Relaxed structures from a DFT study of a free-standing (111) film of 3 cation layers cut from monoclinic (P21/c) HfO2; with 4 × (O replaced by 2 F) on each face per 49 Å² cell

They can include metastable forms, forms that only their symmetry keeps from distorting, and reference structures, such as a clean host or a free molecule. Many lattices were held, and may come from another functional. Learned potentials proposed many of the starting structures, and made any amorphous part.

A film (16 F, 12 Hf and 16 O atoms), relaxed in r2SCAN+rVV10:
44
Lattice="7.2621 0 0 -3.1046 6.6914 0 0 0 23.4" pbc="T T F"
F 4.664 0.733 6.976
F 1.722 1.921 7.002
F 3.95 4.349 7.337
F -0.992 5.835 7.674
F -0.973 2.731 8.125
F 1.585 5.178 8.087
F -0.122 0.352 8.215
Hf 1.746 0.996 8.654
F 3.627 2.116 8.728
Hf 5.165 0.659 8.81
Hf -0.239 4.387 8.962
Hf 3.251 4.188 9.094
O 1.381 3.066 9.414
O 0.173 6.578 9.699
O 5.176 4.459 9.774
O 2.854 5.892 10.111
O 5.644 1.737 10.509
O 1.103 0.878 10.716
O 3.334 3.231 11.06
O -0.052 4.307 11.103
Hf 1.422 2.834 11.607
Hf 5.26 3.412 11.645
Hf 6.501 0.266 11.792
Hf -0.441 6.38 11.755
O -2.391 5.485 12.297
O 1.485 6.561 12.339
O -0.441 2.222 12.683
O 2.279 1.363 12.891
O 1.965 3.9 13.288
O -0.357 5.333 13.625
O 4.646 3.213 13.7
O 6.543 0.035 13.986
Hf 1.568 5.604 14.305
Hf -2.205 5.405 14.438
Hf 2.759 2.442 14.589
F 4.296 0.984 14.673
Hf 6.177 2.103 14.746
F 0.783 2.747 15.184
F 1.634 0.368 15.276
F 3.234 4.613 15.312
F -1.452 3.956 15.725
F 0.868 5.441 16.062
F 6.2 1.179 16.398
F 3.254 2.367 16.424

A film (16 F, 12 Hf and 16 O atoms), relaxed in r2SCAN+rVV10:
44
Lattice="7.2621 0 0 -3.1046 6.6914 0 0 0 23.5" pbc="T T F"
F 4.731 0.855 7.002
F 1.741 2.024 7.095
F 4.068 4.369 7.432
F -1.061 5.918 7.751
F -0.943 2.947 8.14
O 1.597 5.236 8.21
F -0.173 0.488 8.276
Hf 1.698 1.045 8.721
Hf 5.084 0.555 8.841
F 3.614 2.113 8.801
Hf -0.093 4.493 8.954
Hf 3.123 4.191 9.061
O 1.364 3.045 9.502
F 5.142 4.534 9.808
O 0.103 6.601 9.804
O 2.961 5.883 10.187
O 5.593 1.725 10.57
O 1.084 0.899 10.809
O 3.33 3.292 11.101
O -0.126 4.297 11.128
Hf 1.419 2.849 11.671
Hf 5.246 3.37 11.739
Hf 6.494 0.267 11.833
Hf -0.457 6.383 11.836
O -2.389 5.466 12.348
O 1.478 6.531 12.4
O -0.446 2.229 12.759
O 2.292 1.379 12.951
O 1.954 3.892 13.365
O -0.361 5.327 13.699
O 4.64 3.196 13.754
O 6.542 0.027 14.047
Hf 1.568 5.6 14.369
Hf -2.211 5.397 14.493
F 4.292 0.98 14.739
Hf 2.743 2.433 14.666
Hf 6.175 2.088 14.815
F 1.631 0.371 15.325
F 0.775 2.741 15.268
F 3.235 4.6 15.374
F -1.467 3.943 15.783
F 0.87 5.438 16.129
F 6.203 1.157 16.463
F 3.259 2.356 16.498

A film (16 F, 12 Hf and 16 O atoms), relaxed in r2SCAN+rVV10:
44
Lattice="7.2621 0 0 -3.1046 6.6914 0 0 0 23.5" pbc="T T F"
F 4.699 0.657 7.008
F 1.664 2.07 7.049
F 3.994 4.604 7.435
F -1.037 5.913 7.749
F 1.505 5.025 7.99
F -1.138 2.93 8.229
F -0.126 0.671 8.333
Hf 1.848 1.1 8.682
Hf 5.145 0.847 8.848
O 3.583 2.159 8.858
Hf -0.18 4.486 9.017
Hf 3.138 4.14 9.058
O 1.298 3.133 9.526
F 5.107 4.589 9.828
O 0.187 6.489 9.77
O 2.849 5.953 10.068
O 5.643 1.816 10.64
O 1.154 0.918 10.789
O 3.309 3.407 11.16
O -0.177 4.308 11.167
Hf 1.41 2.862 11.687
Hf 6.492 0.268 11.792
Hf 5.222 3.42 11.813
Hf -0.433 6.405 11.816
O -2.387 5.51 12.345
O 1.506 6.523 12.386
O -0.435 2.226 12.801
O 2.337 1.409 12.94
O 1.919 3.889 13.407
O -0.365 5.369 13.699
O 4.637 3.242 13.794
O 6.547 0.035 14.046
Hf 1.578 5.62 14.378
Hf -2.207 5.434 14.507
F 4.3 1.003 14.708
Hf 2.721 2.434 14.691
Hf 6.173 2.108 14.836
F 1.651 0.428 15.32
F 0.771 2.754 15.332
F 3.232 4.629 15.394
F -1.449 3.981 15.795
F 0.862 5.483 16.133
F 6.204 1.135 16.462
F 3.348 2.378 16.492
